Relaxed structures: P-3m1 HfS2(0001) on R-3 In6WO12(0001)

7 cells of HfS2(0001) on 1 of In6WO12(0001), with [1-540] along [11-20]; the film is strained by −1.1% and −1.1% in the plane and +0.8% along its normal. The learned potential PET-MAD placed the film on the substrate, for up to three pairs of terminations. DFT then relaxed up to 6 Å on each side of the interface, with the rest of the substrate held and the rest of the film rigid, and the same atoms of each slab alone.

The interface (28 Hf, 42 In, 84 O, 56 S and 7 W atoms), relaxed in r2SCAN+rVV10:
217
Lattice="9.4966 0 0 -4.7483 8.2243 0 0 0 56" pbc="T T F"
O 0.8 1.418 6.517
O -3.926 6.826 6.514
O 3.121 8.218 6.513
O 4.019 0.945 6.954
O 6.669 3.01 6.954
O 3.556 4.273 6.954
W -0.002 0.002 7.337
In 6.158 1.032 7.423
In 2.56 2.374 7.425
In 5.523 4.821 7.422
In -0.98 3.371 7.862
In 2.317 5.691 7.864
In -1.34 7.387 7.864
O 1.05 3.849 8.01
O -1.943 5.39 8.007
O 0.891 7.212 8.008
O 1.649 0.221 8.628
O 8.487 1.318 8.63
O 4.113 6.69 8.628
O 5.621 1.386 9.502
O 3.136 2.664 9.503
O 5.486 4.176 9.501
O -0.857 3.708 10.028
O 1.967 5.63 10.031
O -1.109 7.113 10.03
In 1.323 3.699 10.343
In -2.208 5.228 10.343
In 0.884 7.524 10.343
W 4.748 2.743 10.585
In 2.179 0.272 10.73
In 8.172 1.753 10.732
In 3.894 6.205 10.73
O 0.847 1.809 11.114
O -3.605 6.588 11.113
O 2.759 8.055 11.113
O 4.088 1.276 11.608
O 6.347 2.902 11.608
O 3.809 4.046 11.608
O 0.939 4.178 12.471
O -1.599 5.322 12.471
O 0.66 6.948 12.471
O 1.984 0.163 12.982
O 8.363 1.636 12.982
O 3.898 6.425 12.982
In 0.864 2.054 13.334
In -3.401 6.449 13.334
In 2.537 7.945 13.334
W 0 5.483 13.531
In 3.885 0.687 13.727
In 6.959 3.021 13.727
In 3.401 4.517 13.727
O 5.882 1.105 14.08
O 2.764 2.578 14.08
O 5.599 4.541 14.08
O -0.66 4.018 14.591
O 1.599 5.644 14.591
O -0.939 6.787 14.591
O 0.66 1.465 15.453
O -3.809 6.92 15.453
O 3.149 8.063 15.453
O 3.898 0.942 15.965
O 6.732 2.905 15.965
O 3.615 4.378 15.965
In 6.096 0.966 16.317
In 2.537 2.462 16.317
In 5.612 4.796 16.317
W 0 0 16.514
In -0.864 3.428 16.71
In 2.211 5.762 16.71
In -1.347 7.258 16.71
O 1.133 3.846 17.062
O -1.984 5.319 17.062
O 0.851 7.283 17.062
O 1.599 0.161 17.574
O 8.558 1.304 17.574
O 4.088 6.759 17.574
O 5.687 1.437 18.436
O 3.149 2.58 18.436
O 5.408 4.207 18.436
O -0.851 3.683 18.948
O 1.984 5.646 18.948
O -1.133 7.119 18.948
In 1.347 3.708 19.3
In -2.211 5.204 19.3
In 0.864 7.537 19.3
W 4.748 2.741 19.497
In 2.211 0.279 19.693
In 8.149 1.775 19.693
In 3.885 6.17 19.693
O 0.851 1.8 20.045
O -3.615 6.588 20.045
O 2.764 8.061 20.045
O 4.088 1.276 20.556
O 6.347 2.902 20.556
O 3.809 4.046 20.556
O 0.889 4.152 21.418
O -1.597 5.382 21.417
O 0.709 6.919 21.418
O 1.999 0.171 21.908
O 8.349 1.647 21.908
O 3.895 6.408 21.907
In 0.859 2.025 22.274
In -3.427 6.468 22.273
In 2.565 7.958 22.273
W 0 5.484 22.457
In 3.869 0.71 22.689
In 6.945 2.996 22.688
In 3.428 4.518 22.689
O 5.861 1.115 23.01
O 2.783 2.591 23.011
O 5.6 4.519 23.009
O -0.769 4.064 23.536
O 1.612 5.527 23.54
O -0.845 6.857 23.54
O 0.651 1.516 24.346
O -3.771 6.904 24.343
O 3.114 8.036 24.342
O 3.891 1.017 25.043
O 6.671 2.862 25.039
O 3.683 4.347 25.042
In 6.123 0.859 25.185
In 2.431 2.494 25.186
In 5.693 4.872 25.184
W 9.494 -0.001 25.567
In -0.817 3.433 25.619
In 2.182 5.796 25.627
In -1.364 7.218 25.628
O 1.166 3.913 26.066
O -1.942 5.257 26.062
O 0.777 7.279 26.065
O 1.629 0.07 26.415
O 8.617 1.377 26.416
O 3.99 6.777 26.417
S 6.101 1.156 28.786
S 2.683 2.335 28.783
S -0.682 3.521 28.817
S 5.414 4.71 28.783
S 2.013 5.877 28.818
S -1.375 7.032 28.818
S 4.733 8.218 28.917
Hf 4.059 0.778 30.244
Hf 6.765 3.13 30.241
Hf 3.376 4.296 30.241
Hf 0.663 1.945 30.3
Hf -0.014 5.477 30.286
Hf -3.412 6.655 30.3
Hf 2.706 7.83 30.301
S 2.05 0.393 31.736
S 8.104 1.585 31.735
S 4.734 2.736 31.697
S 1.356 3.916 31.727
S -2.051 5.071 31.727
S 4.046 6.23 31.735
S 0.653 7.444 31.729
S 6.09 1.169 34.718
S 2.699 2.344 34.718
S -0.693 3.519 34.718
S 5.412 4.694 34.718
S 2.02 5.869 34.718
S -1.371 7.044 34.718
S 4.734 8.219 34.718
Hf 4.057 0.777 36.173
Hf 0.666 1.952 36.173
Hf 6.771 3.127 36.173
Hf 3.379 4.302 36.173
Hf -0.013 5.477 36.173
Hf -3.404 6.652 36.173
Hf 2.701 7.827 36.173
S 2.021 0.385 37.628
S 8.126 1.56 37.628
S 4.735 2.735 37.628
S 1.343 3.91 37.628
S -2.049 5.085 37.628
S 4.056 6.26 37.628
S 0.665 7.434 37.628
S 6.09 1.169 40.65
S 2.699 2.344 40.65
S -0.693 3.519 40.65
S 5.412 4.694 40.65
S 2.02 5.869 40.65
S -1.371 7.044 40.65
S 4.734 8.219 40.65
Hf 4.057 0.777 42.105
Hf 0.666 1.952 42.105
Hf 6.771 3.127 42.105
Hf 3.379 4.302 42.105
Hf -0.013 5.477 42.105
Hf -3.404 6.652 42.105
Hf 2.701 7.827 42.105
S 2.021 0.385 43.561
S 8.126 1.56 43.561
S 4.735 2.735 43.561
S 1.343 3.91 43.561
S -2.049 5.085 43.561
S 4.056 6.26 43.561
S 0.665 7.434 43.561
S 9.481 0 46.569
S 6.089 1.175 46.569
S 2.698 2.35 46.569
S -0.694 3.525 46.569
S 5.411 4.699 46.569
S 2.019 5.874 46.569
S -1.372 7.049 46.569
Hf 4.055 0.789 48.023
Hf 0.663 1.964 48.023
Hf 6.768 3.139 48.023
Hf 3.377 4.314 48.023
Hf -0.015 5.489 48.023
Hf -3.407 6.664 48.023
Hf 2.698 7.839 48.023
S 2.022 0.391 49.478
S 8.127 1.566 49.478
S 4.735 2.741 49.478
S 1.344 3.916 49.478
S -2.048 5.091 49.478
S 4.057 6.266 49.478
S 0.665 7.441 49.478

The strained slab of P-3m1 HfS2(0001) alone (28 Hf and 56 S atoms), relaxed in r2SCAN+rVV10:
84
Lattice="9.4966 0 0 -4.7483 8.2243 0 0 0 34.56" pbc="T T F"
S 9.474 0 6.958
S 6.082 1.175 6.958
S 2.691 2.35 6.958
S -0.701 3.525 6.958
S 5.404 4.7 6.958
S 2.012 5.875 6.958
S -1.379 7.05 6.958
Hf 4.049 0.784 8.413
Hf 0.657 1.959 8.413
Hf 6.762 3.134 8.413
Hf 3.371 4.309 8.413
Hf -0.021 5.484 8.413
Hf -3.413 6.658 8.413
Hf 2.692 7.833 8.413
S 2.014 0.395 9.864
S 8.119 1.569 9.864
S 4.728 2.744 9.864
S 1.336 3.919 9.864
S -2.056 5.094 9.864
S 4.049 6.269 9.864
S 0.658 7.444 9.864
S 9.477 0.001 12.841
S 6.085 1.175 12.841
S 2.693 2.35 12.841
S -0.698 3.525 12.841
S 5.407 4.7 12.841
S 2.015 5.875 12.841
S -1.377 7.05 12.841
Hf 4.052 0.784 14.296
Hf 0.66 1.959 14.296
Hf 6.765 3.134 14.296
Hf 3.374 4.308 14.296
Hf -0.018 5.483 14.296
Hf -3.41 6.658 14.296
Hf 2.695 7.833 14.296
S 2.016 0.391 15.752
S 8.121 1.566 15.752
S 4.729 2.741 15.752
S 1.337 3.916 15.752
S -2.054 5.091 15.752
S 4.051 6.266 15.752
S 0.659 7.441 15.752
S 9.477 0.001 18.774
S 6.085 1.175 18.774
S 2.693 2.35 18.774
S -0.698 3.525 18.774
S 5.407 4.7 18.774
S 2.015 5.875 18.774
S -1.377 7.05 18.774
Hf 4.052 0.784 20.229
Hf 0.66 1.959 20.229
Hf 6.765 3.134 20.229
Hf 3.374 4.308 20.229
Hf -0.018 5.483 20.229
Hf -3.41 6.658 20.229
Hf 2.695 7.833 20.229
S 2.016 0.391 21.684
S 8.121 1.566 21.684
S 4.729 2.741 21.684
S 1.337 3.916 21.684
S -2.054 5.091 21.684
S 4.051 6.266 21.684
S 0.659 7.441 21.684
S 9.475 0.006 24.693
S 6.084 1.181 24.693
S 2.692 2.356 24.693
S -0.7 3.531 24.693
S 5.405 4.706 24.693
S 2.014 5.881 24.693
S -1.378 7.056 24.693
Hf 4.05 0.796 26.146
Hf 0.658 1.971 26.146
Hf 6.763 3.146 26.146
Hf 3.371 4.32 26.146
Hf -0.02 5.495 26.146
Hf -3.412 6.67 26.146
Hf 2.693 7.845 26.146
S 2.017 0.397 27.602
S 8.121 1.572 27.602
S 4.73 2.747 27.602
S 1.338 3.922 27.602
S -2.053 5.097 27.602
S 4.052 6.272 27.602
S 0.66 7.447 27.602
